Relaxed structures from a DFT study of these cases:
- the reaction C2H5O* → C2H5* + O* at a full inhibitor layer of ethanol (bound by EtOH → C2H5O* + ½ H2; 4.7 per nm²) on bare Cu(111)
- the reaction C2H5O* → C2H4O + H* at a full inhibitor layer of ethanol (bound by EtOH → C2H5O* + ½ H2; 4.7 per nm²) on bare Cu(111)

They can include metastable forms and reference structures, such as a clean host or a free molecule. Learned potentials proposed many of the starting structures, and made any amorphous part.

A slab (C12Cu108H31O6), relaxed in r2SCAN+rVV10 with the first 54 atoms held:
157
Lattice="13.0813 0 0 -6.5407 11.3288 0 0 0 25" pbc="T T F"
Cu 2.907 0 6
Cu 7.267 0 6
Cu 11.628 0 6
Cu 0.727 1.259 6
Cu 5.087 1.259 6
Cu 9.448 1.259 6
Cu -1.454 2.518 6
Cu 2.907 2.518 6
Cu 7.267 2.518 6
Cu 0.727 3.776 6
Cu 5.087 3.776 6
Cu 9.448 3.776 6
Cu -1.454 5.035 6
Cu 2.907 5.035 6
Cu 7.267 5.035 6
Cu -3.634 6.294 6
Cu 0.727 6.294 6
Cu 5.087 6.294 6
Cu -1.454 7.553 6
Cu 2.907 7.553 6
Cu 7.267 7.553 6
Cu -3.634 8.811 6
Cu 0.727 8.811 6
Cu 5.087 8.811 6
Cu -5.814 10.07 6
Cu -1.453 10.07 6
Cu 2.907 10.07 6
Cu 1.454 0 8.056
Cu 5.814 0 8.056
Cu 10.174 0 8.056
Cu -0.727 1.259 8.056
Cu 3.634 1.259 8.056
Cu 7.994 1.259 8.056
Cu 1.454 2.518 8.056
Cu 5.814 2.518 8.056
Cu 10.174 2.518 8.056
Cu -0.727 3.776 8.056
Cu 3.634 3.776 8.056
Cu 7.994 3.776 8.056
Cu -2.907 5.035 8.056
Cu 1.454 5.035 8.056
Cu 5.814 5.035 8.056
Cu -0.727 6.294 8.056
Cu 3.634 6.294 8.056
Cu 7.994 6.294 8.056
Cu -2.907 7.553 8.056
Cu 1.454 7.553 8.056
Cu 5.814 7.553 8.056
Cu -5.087 8.811 8.056
Cu -0.727 8.811 8.056
Cu 3.634 8.811 8.056
Cu -2.907 10.07 8.056
Cu 1.454 10.07 8.056
Cu 5.814 10.07 8.056
Cu 2.179 1.243 10.079
Cu 6.515 1.243 10.076
Cu 10.894 1.243 10.138
Cu -0.026 2.524 10.135
Cu 4.351 2.489 10.083
Cu 8.713 2.505 10.088
Cu 2.17 3.769 10.093
Cu 6.541 3.784 10.1
Cu 10.882 3.751 10.084
Cu 0.001 5.023 10.083
Cu 4.338 5.014 10.093
Cu 8.712 5.019 10.13
Cu -2.202 6.304 10.122
Cu 2.179 6.28 10.115
Cu 6.547 6.282 10.082
Cu 0.006 7.542 10.137
Cu 8.713 7.536 10.087
Cu 4.356 7.555 10.113
Cu -2.175 8.811 10.099
Cu 2.155 8.795 10.116
Cu 6.536 8.795 10.118
Cu -0.017 10.035 10.131
Cu -4.378 10.077 10.11
Cu 4.351 10.058 10.112
Cu -2.174 11.296 10.086
Cu 2.186 11.323 10.116
Cu 6.523 11.314 10.086
Cu 7.238 0.035 12.08
Cu 11.62 0.033 12.147
Cu 0.756 1.258 12.088
Cu 2.913 2.495 12.096
Cu 7.203 2.491 12.087
Cu 5.073 3.725 12.113
Cu 9.409 3.788 12.125
Cu -1.479 5.019 12.057
Cu 5.085 6.244 12.076
Cu 0.681 6.288 12.126
Cu 2.946 7.481 12.142
Cu 7.252 7.562 12.122
Cu -3.656 8.813 12.058
Cu 2.895 10.115 12.134
Cu 2.906 0.018 12.165
Cu 9.378 1.221 12.18
Cu 5.061 1.256 12.182
Cu -1.4 2.513 12.2
Cu 0.712 3.71 12.166
Cu 7.199 4.946 12.179
Cu 2.996 4.99 12.173
Cu -3.607 6.281 12.191
Cu -1.505 7.486 12.159
Cu 5.083 8.731 12.161
Cu 0.745 8.825 12.23
Cu -5.747 10.083 12.158
Cu -1.508 10.13 12.236
H 4.295 0.083 13.17
O 10.122 2.532 13.521
O 1.477 5.039 13.478
O 7.91 6.273 13.519
O -0.846 8.733 13.546
O 2.407 8.777 13.544
O 5.808 10.069 13.505
H 7.936 3.433 14.783
H 5.6 6.808 14.777
H -3.189 9.052 14.802
H -5.198 11.197 14.828
H -0.071 0.925 14.929
C 9.938 2.658 14.925
C 1.458 4.949 14.897
C 7.704 6.37 14.924
H -2.691 7.356 14.92
C -1.063 8.757 14.948
C 5.997 10.153 14.914
H 2.975 10.971 14.935
H 8.015 1.681 14.974
H -0.386 3.859 14.991
H 5.966 5.091 14.988
C 2.541 8.866 14.952
H -0.584 5.617 15.052
H 1.266 10.587 15.136
H 2.075 4.093 15.196
H 7.999 7.374 15.25
H 3.553 8.544 15.234
C 8.47 2.623 15.29
H 10.389 3.605 15.251
H 1.918 5.855 15.309
C 6.261 6.1 15.29
C -2.484 8.366 15.285
H 6.429 9.204 15.26
H -0.848 9.768 15.318
C -6.185 11.31 15.286
H 10.481 1.843 15.423
C 0.039 4.783 15.393
H 8.369 5.653 15.424
H -0.359 8.066 15.428
H 1.833 8.172 15.421
C 2.276 10.28 15.419
H 5.02 10.266 15.395
H 0.478 0.042 16.371
H 8.332 2.737 16.368
H 6.11 6.204 16.368
H -2.655 8.393 16.365
H 0.003 4.741 16.485
H 2.382 10.371 16.503
